Relaxed structures from a DFT study of these cases:
- a 2-atom Al cluster on Ru(0001), with a full layer of H in fcc hollows
- a single Al adatom on Ru(0001), with a full layer of H in fcc hollows
- a 3-atom Al cluster on Ru(0001), with a full layer of H in fcc hollows
- a 4-atom Al cluster on Ru(0001), with a full layer of H in fcc hollows
- a 5-atom Al cluster on Ru(0001), with a full layer of H in fcc hollows
- a 6-atom Al cluster on Ru(0001), with a full layer of H in fcc hollows

They can include metastable forms and reference structures, such as a clean host or a free molecule. Learned potentials proposed many of the starting structures, and made any amorphous part.

A slab (Al5H16Ru64), relaxed in r2SCAN+rVV10 with the first 32 atoms held:
85
Lattice="10.788 0 0 -5.394 9.3427 0 0 0 25.9" pbc="T T F"
Ru -0.002 1.559 2
Ru 2.695 1.559 2
Ru 5.392 1.559 2
Ru 8.089 1.559 2
Ru -1.35 3.894 2
Ru 1.347 3.894 2
Ru 4.044 3.894 2
Ru 6.741 3.894 2
Ru -2.699 6.23 2
Ru -0.002 6.23 2
Ru 2.695 6.23 2
Ru 5.392 6.23 2
Ru -4.047 8.566 2
Ru -1.35 8.566 2
Ru 1.347 8.566 2
Ru 4.044 8.566 2
Ru 1.347 0.78 4.126
Ru 4.044 0.78 4.126
Ru 6.741 0.78 4.126
Ru 9.438 0.78 4.126
Ru -0.002 3.116 4.126
Ru 2.695 3.116 4.126
Ru 5.392 3.116 4.126
Ru 8.089 3.116 4.126
Ru -1.35 5.452 4.126
Ru 1.347 5.452 4.126
Ru 4.044 5.452 4.126
Ru 6.741 5.452 4.126
Ru -2.699 7.787 4.126
Ru -0.002 7.787 4.126
Ru 2.695 7.787 4.126
Ru 5.392 7.787 4.126
Ru -0.001 1.558 6.236
Ru 2.702 1.554 6.236
Ru 5.389 1.551 6.231
Ru 8.1 1.551 6.219
Ru -1.338 3.89 6.219
Ru 1.343 3.89 6.237
Ru 4.031 3.888 6.195
Ru 6.734 3.898 6.23
Ru -2.694 6.237 6.231
Ru -0.001 6.236 6.209
Ru 2.695 6.23 6.201
Ru 5.392 6.245 6.196
Ru -4.04 8.563 6.236
Ru 1.341 8.562 6.209
Ru 4.046 8.571 6.237
Ru -1.349 8.565 6.254
Ru 1.362 0.772 8.306
Ru 2.72 3.125 8.344
Ru 5.343 3.149 8.318
Ru 8.119 3.099 8.326
Ru 1.374 5.48 8.314
Ru 4.023 5.464 8.301
Ru 6.687 5.478 8.319
Ru 2.684 7.749 8.314
Ru 0.044 7.761 8.331
Ru 5.397 7.761 8.344
Ru 6.748 0.742 8.364
Ru -1.314 5.464 8.364
Ru 4.037 0.822 8.527
Ru 9.45 0.79 8.465
Ru -0.004 3.101 8.465
Ru -2.738 7.772 8.527
H 6.735 2.346 9.189
H 8.079 4.674 9.189
H 1.374 2.47 9.392
H 0.173 4.631 9.406
H 2.718 4.674 9.372
H 5.258 4.75 9.364
H 1.344 7.011 9.419
H 4.054 6.989 9.372
H -1.27 7.132 9.427
H -0.069 9.214 9.427
H 2.82 9.214 9.406
H 5.292 9.255 9.392
H -2.599 9.287 9.467
H -0.622 1.917 9.645
H 3.487 2.025 9.65
H -4.055 7.648 9.65
Al 8.148 1.543 10.54
Al 5.388 1.633 10.481
Al -1.308 3.852 10.54
Al 6.599 3.977 10.545
Al -2.765 6.197 10.482

A slab (Al5H16Ru64, net moment 0.9 μB), relaxed in r2SCAN+rVV10 with the first 32 atoms held:
85
Lattice="10.788 0 0 -5.394 9.3427 0 0 0 25.9" pbc="T T F"
Ru -0.002 1.559 2
Ru 2.695 1.559 2
Ru 5.392 1.559 2
Ru 8.089 1.559 2
Ru -1.35 3.894 2
Ru 1.347 3.894 2
Ru 4.044 3.894 2
Ru 6.741 3.894 2
Ru -2.699 6.23 2
Ru -0.002 6.23 2
Ru 2.695 6.23 2
Ru 5.392 6.23 2
Ru -4.047 8.566 2
Ru -1.35 8.566 2
Ru 1.347 8.566 2
Ru 4.044 8.566 2
Ru 1.347 0.78 4.126
Ru 4.044 0.78 4.126
Ru 6.741 0.78 4.126
Ru 9.438 0.78 4.126
Ru -0.002 3.116 4.126
Ru 2.695 3.116 4.126
Ru 5.392 3.116 4.126
Ru 8.089 3.116 4.126
Ru -1.35 5.452 4.126
Ru 1.347 5.452 4.126
Ru 4.044 5.452 4.126
Ru 6.741 5.452 4.126
Ru -2.699 7.787 4.126
Ru -0.002 7.787 4.126
Ru 2.695 7.787 4.126
Ru 5.392 7.787 4.126
Ru 8.101 1.547 6.221
Ru -0.004 1.571 6.235
Ru 2.705 1.563 6.232
Ru 5.381 1.552 6.215
Ru -1.348 3.896 6.219
Ru 1.341 3.897 6.244
Ru 4.032 3.893 6.189
Ru 6.736 3.91 6.221
Ru -2.69 6.222 6.235
Ru -0.003 6.224 6.244
Ru 2.704 6.235 6.247
Ru 5.394 6.223 6.222
Ru -4.043 8.568 6.241
Ru -1.341 8.572 6.232
Ru 1.34 8.557 6.189
Ru 4.038 8.571 6.222
Ru 6.735 0.723 8.296
Ru 1.359 0.752 8.312
Ru 2.719 3.131 8.348
Ru 5.34 3.139 8.296
Ru 8.1 3.122 8.317
Ru 4.031 5.426 8.343
Ru 1.379 5.47 8.33
Ru -2.717 7.812 8.312
Ru 0.023 7.8 8.349
Ru 2.667 7.789 8.343
Ru 5.408 7.796 8.302
Ru -0.018 3.103 8.441
Ru -1.37 5.444 8.441
Ru 9.451 0.753 8.46
Ru 6.724 5.477 8.46
Ru 4.034 0.775 8.553
H 6.726 2.328 9.132
H 3.942 6.95 9.332
H 1.364 2.459 9.374
H 2.741 4.648 9.421
H 0.06 4.708 9.413
H -1.237 6.964 9.374
H -4.045 7.057 9.367
H 1.349 7.061 9.421
H -5.353 9.322 9.366
H -2.726 9.328 9.414
H -0.659 1.981 9.637
H 3.479 2.038 9.627
H -2.662 5.449 9.637
H 5.414 5.432 9.612
H -0.543 9.005 9.627
H 3.363 8.983 9.612
Al 8.093 1.29 10.428
Al 5.437 1.585 10.392
Al 6.51 4.032 10.428
Al -1.445 3.839 10.457
Al 7.805 2.952 12.395

A slab (Al5H16Ru64, net moment 0.9 μB), relaxed in r2SCAN+rVV10 with the first 32 atoms held:
85
Lattice="10.788 0 0 -5.394 9.3427 0 0 0 25.9" pbc="T T F"
Ru -0.002 1.559 2
Ru 2.695 1.559 2
Ru 5.392 1.559 2
Ru 8.089 1.559 2
Ru -1.35 3.894 2
Ru 1.347 3.894 2
Ru 4.044 3.894 2
Ru 6.741 3.894 2
Ru -2.699 6.23 2
Ru -0.002 6.23 2
Ru 2.695 6.23 2
Ru 5.392 6.23 2
Ru -4.047 8.566 2
Ru -1.35 8.566 2
Ru 1.347 8.566 2
Ru 4.044 8.566 2
Ru 1.347 0.78 4.126
Ru 4.044 0.78 4.126
Ru 6.741 0.78 4.126
Ru 9.438 0.78 4.126
Ru -0.002 3.116 4.126
Ru 2.695 3.116 4.126
Ru 5.392 3.116 4.126
Ru 8.089 3.116 4.126
Ru -1.35 5.452 4.126
Ru 1.347 5.452 4.126
Ru 4.044 5.452 4.126
Ru 6.741 5.452 4.126
Ru -2.699 7.787 4.126
Ru -0.002 7.787 4.126
Ru 2.695 7.787 4.126
Ru 5.392 7.787 4.126
Ru 5.38 1.547 6.22
Ru -0.01 1.562 6.232
Ru 2.697 1.571 6.234
Ru 8.099 1.554 6.216
Ru -1.341 3.892 6.192
Ru 1.358 3.899 6.232
Ru 4.042 3.896 6.221
Ru 6.75 3.909 6.226
Ru -2.7 6.22 6.223
Ru -0.01 6.236 6.247
Ru 2.698 6.224 6.245
Ru 5.385 6.223 6.24
Ru -4.051 8.568 6.24
Ru -1.347 8.569 6.22
Ru 1.353 8.555 6.189
Ru 4.035 8.571 6.23
Ru 6.739 0.72 8.292
Ru 1.327 0.758 8.319
Ru -0.004 3.137 8.329
Ru 5.384 3.119 8.319
Ru 8.147 3.134 8.322
Ru -1.338 5.431 8.341
Ru 1.315 5.464 8.327
Ru -2.717 7.795 8.302
Ru 0.025 7.788 8.344
Ru 2.671 7.801 8.349
Ru 5.409 7.817 8.313
Ru 4.024 0.751 8.45
Ru 2.706 3.104 8.444
Ru 4.064 5.443 8.442
Ru 9.441 0.754 8.529
Ru 6.761 5.471 8.469
H 6.758 2.321 9.141
H -1.25 6.95 9.335
H 0.034 0.044 9.431
H 1.313 2.41 9.375
H -0.036 4.657 9.412
H 2.634 4.714 9.416
H 3.92 6.954 9.377
H -4.048 7.053 9.367
H 1.346 7.059 9.416
H -2.753 9.32 9.364
H -1.125 2.28 9.479
H 3.361 1.981 9.631
H -2.723 5.417 9.622
H 5.357 5.454 9.639
H -0.679 8.977 9.606
H 3.284 8.985 9.637
Al 5.36 1.284 10.426
Al 8 1.496 10.407
Al 6.957 4.013 10.435
Al 4.135 3.844 10.458
Al 5.665 2.932 12.402

A slab (Al5H16Ru64), relaxed in r2SCAN+rVV10 with the first 32 atoms held:
85
Lattice="10.788 0 0 -5.394 9.3427 0 0 0 25.9" pbc="T T F"
Ru -0.002 1.559 2
Ru 2.695 1.559 2
Ru 5.392 1.559 2
Ru 8.089 1.559 2
Ru -1.35 3.894 2
Ru 1.347 3.894 2
Ru 4.044 3.894 2
Ru 6.741 3.894 2
Ru -2.699 6.23 2
Ru -0.002 6.23 2
Ru 2.695 6.23 2
Ru 5.392 6.23 2
Ru -4.047 8.566 2
Ru -1.35 8.566 2
Ru 1.347 8.566 2
Ru 4.044 8.566 2
Ru 1.347 0.78 4.126
Ru 4.044 0.78 4.126
Ru 6.741 0.78 4.126
Ru 9.438 0.78 4.126
Ru -0.002 3.116 4.126
Ru 2.695 3.116 4.126
Ru 5.392 3.116 4.126
Ru 8.089 3.116 4.126
Ru -1.35 5.452 4.126
Ru 1.347 5.452 4.126
Ru 4.044 5.452 4.126
Ru 6.741 5.452 4.126
Ru -2.699 7.787 4.126
Ru -0.002 7.787 4.126
Ru 2.695 7.787 4.126
Ru 5.392 7.787 4.126
Ru 5.399 1.548 6.219
Ru -0.005 1.563 6.216
Ru 2.699 1.57 6.211
Ru 8.086 1.561 6.215
Ru -1.348 3.884 6.234
Ru 1.339 3.885 6.244
Ru 4.041 3.887 6.215
Ru 6.744 3.899 6.219
Ru -2.702 6.218 6.222
Ru 0.002 6.227 6.242
Ru 2.698 6.233 6.231
Ru 5.395 6.227 6.221
Ru -4.052 8.56 6.235
Ru -1.345 8.567 6.237
Ru 1.351 8.562 6.211
Ru 4.044 8.551 6.218
Ru 4.038 0.785 8.333
Ru 9.409 0.762 8.313
Ru 2.725 3.099 8.306
Ru 5.358 3.111 8.304
Ru -1.375 5.487 8.327
Ru 1.4 0.781 8.352
Ru 6.724 0.763 8.38
Ru 8.106 3.109 8.419
Ru 4.041 5.405 8.364
Ru 1.348 5.452 8.379
Ru 6.755 5.453 8.352
Ru 5.387 7.716 8.385
Ru -2.661 7.756 8.372
Ru -0.006 7.779 8.355
Ru 2.691 7.784 8.351
Ru 0.02 3.09 8.494
H 10.766 0.009 9.146
H 5.544 4.564 9.347
H -0.086 4.671 9.316
H 5.299 0.007 9.4
H 4.105 2.383 9.404
H 6.637 2.363 9.38
H 8.028 4.709 9.407
H 2.66 0.774 9.544
H -1.067 6.855 9.459
H 1.398 7.94 9.497
H -1.427 3.091 9.648
H 1.342 3.147 9.595
H 6.061 6.607 9.56
H 3.992 5.189 10.085
H 1.31 5.461 10.167
H -2.616 7.738 10.204
Al 8.122 1.551 10.417
Al 2.744 6.343 10.373
Al -4.079 8.567 10.407
Al 0.084 1.595 10.491
Al 3.965 8.549 10.511

A slab (Al5H16Ru64), relaxed in RPBE with the first 32 atoms held:
85
Lattice="10.788 0 0 -5.394 9.3427 0 0 0 25.9" pbc="T T F"
Ru -0.002 1.559 2
Ru 2.695 1.559 2
Ru 5.392 1.559 2
Ru 8.089 1.559 2
Ru -1.35 3.894 2
Ru 1.347 3.894 2
Ru 4.044 3.894 2
Ru 6.741 3.894 2
Ru -2.699 6.23 2
Ru -0.002 6.23 2
Ru 2.695 6.23 2
Ru 5.392 6.23 2
Ru -4.047 8.566 2
Ru -1.35 8.566 2
Ru 1.347 8.566 2
Ru 4.044 8.566 2
Ru 1.347 0.78 4.126
Ru 4.044 0.78 4.126
Ru 6.741 0.78 4.126
Ru 9.438 0.78 4.126
Ru -0.002 3.116 4.126
Ru 2.695 3.116 4.126
Ru 5.392 3.116 4.126
Ru 8.089 3.116 4.126
Ru -1.35 5.452 4.126
Ru 1.347 5.452 4.126
Ru 4.044 5.452 4.126
Ru 6.741 5.452 4.126
Ru -2.699 7.787 4.126
Ru -0.002 7.787 4.126
Ru 2.695 7.787 4.126
Ru 5.392 7.787 4.126
Ru -0.005 6.232 6.237
Ru 0.009 1.559 6.283
Ru 2.691 1.556 6.258
Ru 5.383 1.56 6.277
Ru 8.091 1.558 6.3
Ru -1.346 3.895 6.275
Ru 1.338 3.892 6.259
Ru 4.053 3.889 6.257
Ru 6.735 3.902 6.277
Ru -2.705 6.231 6.266
Ru 2.693 6.239 6.259
Ru 5.392 6.235 6.258
Ru -4.042 8.563 6.282
Ru -1.354 8.571 6.265
Ru 1.349 8.561 6.275
Ru 4.049 8.557 6.283
Ru 6.76 0.784 8.404
Ru 9.409 0.797 8.4
Ru 2.691 3.098 8.385
Ru 8.096 3.097 8.404
Ru -1.332 5.464 8.421
Ru 1.298 5.48 8.378
Ru 4.057 5.464 8.385
Ru -2.663 7.767 8.403
Ru -0.004 7.765 8.422
Ru 1.342 0.799 8.534
Ru 4.045 0.79 8.535
Ru 6.733 5.446 8.535
Ru 5.374 7.782 8.534
Ru -0.007 3.128 8.635
Ru 5.397 3.113 8.554
Ru 2.682 7.786 8.635
H 2.676 4.684 9.296
H 8.068 0.045 9.511
H 6.781 2.314 9.483
H 9.39 2.334 9.511
H -2.676 4.784 9.484
H -1.321 6.991 9.507
H -3.943 7.072 9.526
H -2.701 9.222 9.527
H -0.086 9.27 9.484
H -5.241 9.255 9.551
H -0.58 4.395 9.727
H 1.299 7.648 9.727
H 0.671 1.859 9.792
H 4.711 1.89 9.757
H 6.113 4.32 9.757
H 4.12 7.833 9.792
Al 2.656 1.61 10.602
Al 4.136 3.841 10.635
Al 1.239 3.984 10.648
Al 5.328 6.239 10.602
Al 2.564 6.279 10.648

A slab (Al5H16Ru64), relaxed in PBEsol with the first 32 atoms held:
85
Lattice="10.788 0 0 -5.394 9.3427 0 0 0 25.9" pbc="T T F"
Ru -0.002 1.559 2
Ru 2.695 1.559 2
Ru 5.392 1.559 2
Ru 8.089 1.559 2
Ru -1.35 3.894 2
Ru 1.347 3.894 2
Ru 4.044 3.894 2
Ru 6.741 3.894 2
Ru -2.699 6.23 2
Ru -0.002 6.23 2
Ru 2.695 6.23 2
Ru 5.392 6.23 2
Ru -4.047 8.566 2
Ru -1.35 8.566 2
Ru 1.347 8.566 2
Ru 4.044 8.566 2
Ru 1.347 0.78 4.126
Ru 4.044 0.78 4.126
Ru 6.741 0.78 4.126
Ru 9.438 0.78 4.126
Ru -0.002 3.116 4.126
Ru 2.695 3.116 4.126
Ru 5.392 3.116 4.126
Ru 8.089 3.116 4.126
Ru -1.35 5.452 4.126
Ru 1.347 5.452 4.126
Ru 4.044 5.452 4.126
Ru 6.741 5.452 4.126
Ru -2.699 7.787 4.126
Ru -0.002 7.787 4.126
Ru 2.695 7.787 4.126
Ru 5.392 7.787 4.126
Ru 0.007 1.557 6.229
Ru 2.691 1.554 6.204
Ru 5.384 1.558 6.222
Ru 8.091 1.558 6.24
Ru -1.348 3.897 6.223
Ru 1.338 3.894 6.21
Ru 4.053 3.889 6.205
Ru 6.737 3.902 6.222
Ru -2.705 6.23 6.212
Ru -0.007 6.233 6.186
Ru 2.692 6.238 6.21
Ru 5.394 6.236 6.204
Ru -4.04 8.562 6.228
Ru -1.354 8.572 6.212
Ru 1.346 8.562 6.223
Ru 4.05 8.559 6.23
Ru 6.763 0.787 8.31
Ru 9.406 0.799 8.309
Ru 2.693 3.096 8.284
Ru 8.095 3.093 8.311
Ru -1.33 5.469 8.324
Ru 1.29 5.484 8.286
Ru 4.06 5.463 8.284
Ru -2.654 7.761 8.307
Ru -0.006 7.761 8.324
Ru 1.345 0.798 8.411
Ru 4.042 0.792 8.409
Ru 5.4 3.111 8.419
Ru 6.73 5.447 8.409
Ru 5.375 7.78 8.411
Ru -0.008 3.125 8.474
Ru 2.684 7.788 8.474
H 2.677 4.683 9.147
H 8.072 0.039 9.381
H 6.776 2.317 9.363
H 9.396 2.334 9.381
H -2.681 4.773 9.354
H -1.325 6.994 9.402
H -3.946 7.074 9.388
H -2.705 9.223 9.388
H -5.255 9.263 9.412
H -0.08 9.278 9.354
H 0.627 1.852 9.631
H 4.751 1.881 9.606
H 6.14 4.289 9.606
H -0.622 4.365 9.58
H 1.303 7.699 9.58
H 4.104 7.877 9.631
Al 2.653 1.626 10.425
Al 5.312 6.232 10.425
Al 4.132 3.842 10.45
Al 1.238 3.98 10.457
Al 2.567 6.282 10.457

A slab (Al5H16Ru64), relaxed in RPBE with the first 32 atoms held:
85
Lattice="10.788 0 0 -5.394 9.3427 0 0 0 25.9" pbc="T T F"
Ru -0.002 1.559 2
Ru 2.695 1.559 2
Ru 5.392 1.559 2
Ru 8.089 1.559 2
Ru -1.35 3.894 2
Ru 1.347 3.894 2
Ru 4.044 3.894 2
Ru 6.741 3.894 2
Ru -2.699 6.23 2
Ru -0.002 6.23 2
Ru 2.695 6.23 2
Ru 5.392 6.23 2
Ru -4.047 8.566 2
Ru -1.35 8.566 2
Ru 1.347 8.566 2
Ru 4.044 8.566 2
Ru 1.347 0.78 4.126
Ru 4.044 0.78 4.126
Ru 6.741 0.78 4.126
Ru 9.438 0.78 4.126
Ru -0.002 3.116 4.126
Ru 2.695 3.116 4.126
Ru 5.392 3.116 4.126
Ru 8.089 3.116 4.126
Ru -1.35 5.452 4.126
Ru 1.347 5.452 4.126
Ru 4.044 5.452 4.126
Ru 6.741 5.452 4.126
Ru -2.699 7.787 4.126
Ru -0.002 7.787 4.126
Ru 2.695 7.787 4.126
Ru 5.392 7.787 4.126
Ru 4.038 3.891 6.237
Ru 1.341 8.563 6.237
Ru -0.006 1.57 6.285
Ru 2.704 1.562 6.278
Ru 5.384 1.554 6.264
Ru 8.099 1.55 6.269
Ru -1.351 3.894 6.263
Ru 1.34 3.896 6.29
Ru 6.738 3.907 6.269
Ru -2.691 6.22 6.285
Ru -0.004 6.224 6.29
Ru 2.702 6.234 6.294
Ru 5.395 6.223 6.269
Ru -4.044 8.568 6.295
Ru -1.343 8.572 6.278
Ru 4.039 8.572 6.269
Ru 6.739 0.736 8.398
Ru 1.358 0.755 8.399
Ru 2.717 3.123 8.438
Ru 5.353 3.136 8.397
Ru 8.104 3.125 8.398
Ru 4.033 5.429 8.433
Ru 1.369 5.464 8.417
Ru -2.715 7.81 8.399
Ru 0.016 7.803 8.439
Ru 2.671 7.789 8.433
Ru 5.402 7.793 8.393
Ru -0.02 3.106 8.549
Ru -1.368 5.441 8.549
Ru 9.443 0.756 8.598
Ru 6.723 5.468 8.598
Ru 4.036 0.776 8.693
H 6.733 2.334 9.284
H 1.366 2.466 9.498
H 2.739 4.65 9.514
H 0.066 4.712 9.542
H 3.935 6.946 9.452
H -4.048 7.048 9.489
H -1.229 6.962 9.498
H 1.348 7.059 9.514
H -5.363 9.324 9.489
H -2.729 9.327 9.541
H 5.406 5.413 9.747
H 3.343 8.986 9.747
H -0.654 1.968 9.774
H 3.472 2.041 9.764
H -2.67 5.46 9.774
H -0.543 8.998 9.764
Al 8.104 1.317 10.637
Al 5.428 1.58 10.576
Al -1.453 3.836 10.645
Al 6.538 4.028 10.637
Al 7.788 2.944 12.774

A slab (Al5H16Ru64), relaxed in PBEsol with the first 32 atoms held:
85
Lattice="10.788 0 0 -5.394 9.3427 0 0 0 25.9" pbc="T T F"
Ru -0.002 1.559 2
Ru 2.695 1.559 2
Ru 5.392 1.559 2
Ru 8.089 1.559 2
Ru -1.35 3.894 2
Ru 1.347 3.894 2
Ru 4.044 3.894 2
Ru 6.741 3.894 2
Ru -2.699 6.23 2
Ru -0.002 6.23 2
Ru 2.695 6.23 2
Ru 5.392 6.23 2
Ru -4.047 8.566 2
Ru -1.35 8.566 2
Ru 1.347 8.566 2
Ru 4.044 8.566 2
Ru 1.347 0.78 4.126
Ru 4.044 0.78 4.126
Ru 6.741 0.78 4.126
Ru 9.438 0.78 4.126
Ru -0.002 3.116 4.126
Ru 2.695 3.116 4.126
Ru 5.392 3.116 4.126
Ru 8.089 3.116 4.126
Ru -1.35 5.452 4.126
Ru 1.347 5.452 4.126
Ru 4.044 5.452 4.126
Ru 6.741 5.452 4.126
Ru -2.699 7.787 4.126
Ru -0.002 7.787 4.126
Ru 2.695 7.787 4.126
Ru 5.392 7.787 4.126
Ru -0.005 1.57 6.228
Ru 2.703 1.564 6.225
Ru 5.384 1.554 6.21
Ru 8.099 1.55 6.218
Ru -1.35 3.895 6.213
Ru 1.34 3.897 6.231
Ru 4.036 3.893 6.186
Ru 6.738 3.908 6.218
Ru -2.69 6.221 6.228
Ru -0.003 6.223 6.231
Ru 2.704 6.235 6.233
Ru 5.393 6.223 6.216
Ru -4.044 8.568 6.23
Ru -1.342 8.57 6.225
Ru 1.342 8.56 6.186
Ru 4.037 8.57 6.216
Ru 6.737 0.727 8.288
Ru 1.359 0.753 8.304
Ru 2.719 3.13 8.332
Ru 5.345 3.139 8.288
Ru 8.102 3.123 8.313
Ru 4.032 5.427 8.331
Ru 1.378 5.47 8.317
Ru -2.716 7.811 8.304
Ru 0.022 7.8 8.332
Ru 2.668 7.789 8.331
Ru 5.408 7.797 8.296
Ru 9.449 0.759 8.438
Ru -0.017 3.105 8.417
Ru -1.367 5.443 8.417
Ru 6.728 5.472 8.438
Ru 4.038 0.777 8.509
H 6.725 2.328 9.131
H 3.946 6.952 9.325
H 1.366 2.444 9.359
H 0.073 4.716 9.391
H 2.729 4.652 9.401
H -1.249 6.972 9.359
H 1.346 7.048 9.401
H -4.045 7.056 9.359
H -5.354 9.323 9.359
H -2.725 9.329 9.397
H -0.631 1.955 9.616
H 3.454 2.041 9.596
H -2.67 5.487 9.615
H 5.388 5.474 9.58
H 3.387 8.94 9.58
H -0.552 8.983 9.596
Al 8.1 1.286 10.432
Al 5.424 1.577 10.392
Al 6.509 4.04 10.432
Al -1.432 3.847 10.457
Al 7.797 2.947 12.434

A slab (Al6H16Ru64), relaxed in r2SCAN+rVV10 with the first 32 atoms held:
86
Lattice="10.788 0 0 -5.394 9.3427 0 0 0 25.9" pbc="T T F"
Ru -0.002 1.559 2
Ru 2.695 1.559 2
Ru 5.392 1.559 2
Ru 8.089 1.559 2
Ru -1.35 3.894 2
Ru 1.347 3.894 2
Ru 4.044 3.894 2
Ru 6.741 3.894 2
Ru -2.699 6.23 2
Ru -0.002 6.23 2
Ru 2.695 6.23 2
Ru 5.392 6.23 2
Ru -4.047 8.566 2
Ru -1.35 8.566 2
Ru 1.347 8.566 2
Ru 4.044 8.566 2
Ru 1.347 0.78 4.126
Ru 4.044 0.78 4.126
Ru 6.741 0.78 4.126
Ru 9.438 0.78 4.126
Ru -0.002 3.116 4.126
Ru 2.695 3.116 4.126
Ru 5.392 3.116 4.126
Ru 8.089 3.116 4.126
Ru -1.35 5.452 4.126
Ru 1.347 5.452 4.126
Ru 4.044 5.452 4.126
Ru 6.741 5.452 4.126
Ru -2.699 7.787 4.126
Ru -0.002 7.787 4.126
Ru 2.695 7.787 4.126
Ru 5.392 7.787 4.126
Ru -0.022 1.539 6.225
Ru 2.715 1.541 6.211
Ru 5.389 1.561 6.24
Ru 8.094 1.551 6.24
Ru -1.363 3.895 6.205
Ru 1.34 3.919 6.22
Ru 4.061 3.883 6.209
Ru 6.733 3.899 6.229
Ru -2.709 6.233 6.207
Ru -0.003 6.237 6.194
Ru 2.688 6.241 6.228
Ru 5.396 6.233 6.212
Ru -4.048 8.549 6.217
Ru -1.353 8.572 6.227
Ru 1.357 8.563 6.231
Ru 4.047 8.564 6.253
H 1.298 2.314 7.43
Ru 6.768 0.77 8.315
Ru 8.114 3.123 8.313
Ru 4.056 5.443 8.294
Ru -1.356 5.464 8.303
Ru 1.284 5.487 8.327
Ru -2.668 7.763 8.314
Ru 0.001 7.763 8.331
Ru 1.368 0.742 8.421
Ru 2.723 3.09 8.368
Ru -0.043 3.159 8.43
Ru 6.737 5.433 8.428
Ru 5.387 7.753 8.412
Ru 4.055 0.781 8.463
Ru 9.424 0.815 8.48
Ru 5.393 3.109 8.454
Ru 2.67 7.77 8.532
H 2.692 4.681 9.175
H 8.116 0.029 9.444
H 6.782 2.348 9.351
H -2.66 4.728 9.378
H -0.138 4.745 9.41
H -1.342 6.99 9.385
H -3.952 7.056 9.416
H -5.317 9.23 9.431
H -2.624 9.202 9.428
H -0.08 9.267 9.382
H 9.246 2.292 9.497
H 4.79 1.905 9.626
H 6.085 4.338 9.64
H 1.332 7.681 9.638
H 4.11 7.75 9.641
Al 5.326 6.221 10.432
Al 0.088 1.591 10.472
Al 2.744 1.564 10.508
Al 4.147 3.817 10.528
Al 1.306 3.916 10.524
Al 2.596 6.231 10.5

A slab (Al6H16Ru64), relaxed in r2SCAN+rVV10 with the first 32 atoms held:
86
Lattice="10.788 0 0 -5.394 9.3427 0 0 0 25.9" pbc="T T F"
Ru -0.002 1.559 2
Ru 2.695 1.559 2
Ru 5.392 1.559 2
Ru 8.089 1.559 2
Ru -1.35 3.894 2
Ru 1.347 3.894 2
Ru 4.044 3.894 2
Ru 6.741 3.894 2
Ru -2.699 6.23 2
Ru -0.002 6.23 2
Ru 2.695 6.23 2
Ru 5.392 6.23 2
Ru -4.047 8.566 2
Ru -1.35 8.566 2
Ru 1.347 8.566 2
Ru 4.044 8.566 2
Ru 1.347 0.78 4.126
Ru 4.044 0.78 4.126
Ru 6.741 0.78 4.126
Ru 9.438 0.78 4.126
Ru -0.002 3.116 4.126
Ru 2.695 3.116 4.126
Ru 5.392 3.116 4.126
Ru 8.089 3.116 4.126
Ru -1.35 5.452 4.126
Ru 1.347 5.452 4.126
Ru 4.044 5.452 4.126
Ru 6.741 5.452 4.126
Ru -2.699 7.787 4.126
Ru -0.002 7.787 4.126
Ru 2.695 7.787 4.126
Ru 5.392 7.787 4.126
Ru 0.005 1.553 6.229
Ru 2.695 1.551 6.227
Ru 5.394 1.553 6.226
Ru 8.101 1.564 6.245
Ru -1.357 3.906 6.231
Ru 1.345 3.893 6.235
Ru 4.046 3.89 6.226
Ru 6.737 3.896 6.199
Ru -2.69 6.218 6.231
Ru -0.01 6.231 6.235
Ru 2.692 6.236 6.221
Ru 5.384 6.224 6.23
Ru -4.044 8.583 6.224
Ru -1.346 8.568 6.207
Ru 1.349 8.566 6.239
Ru 4.038 8.568 6.193
Ru 6.785 0.811 8.319
Ru 9.427 0.758 8.342
Ru 0.009 3.126 8.315
Ru 2.676 3.131 8.318
Ru 5.409 3.101 8.32
Ru 8.066 3.117 8.341
Ru 1.345 5.414 8.308
Ru -2.688 7.794 8.313
Ru 2.718 7.802 8.346
Ru 5.349 7.822 8.307
Ru 4.037 0.79 8.402
Ru 3.991 5.444 8.434
Ru 6.727 5.402 8.352
Ru -0.002 7.772 8.401
Ru 1.33 0.788 8.513
Ru -1.367 5.436 8.526
H 6.723 7.014 9.195
H 9.37 2.302 9.332
H 5.472 0.052 9.378
H 4.112 2.337 9.365
H 1.342 2.374 9.387
H 6.742 2.374 9.409
H 0.006 4.649 9.392
H 2.713 4.595 9.399
H 5.261 4.558 9.421
H 1.357 7.174 9.376
H 2.736 9.316 9.416
H 0.04 0.666 9.65
H 2.749 0.782 9.637
H 3.349 6.599 9.6
H -0.62 6.663 9.64
H -2.157 4.394 9.65
Al 5.139 6.299 10.397
Al -1.326 8.568 10.369
Al -2.755 6.138 10.492
Al -4.162 8.616 10.482
Al -2.458 7.962 12.513
Al 6.221 6.731 12.612
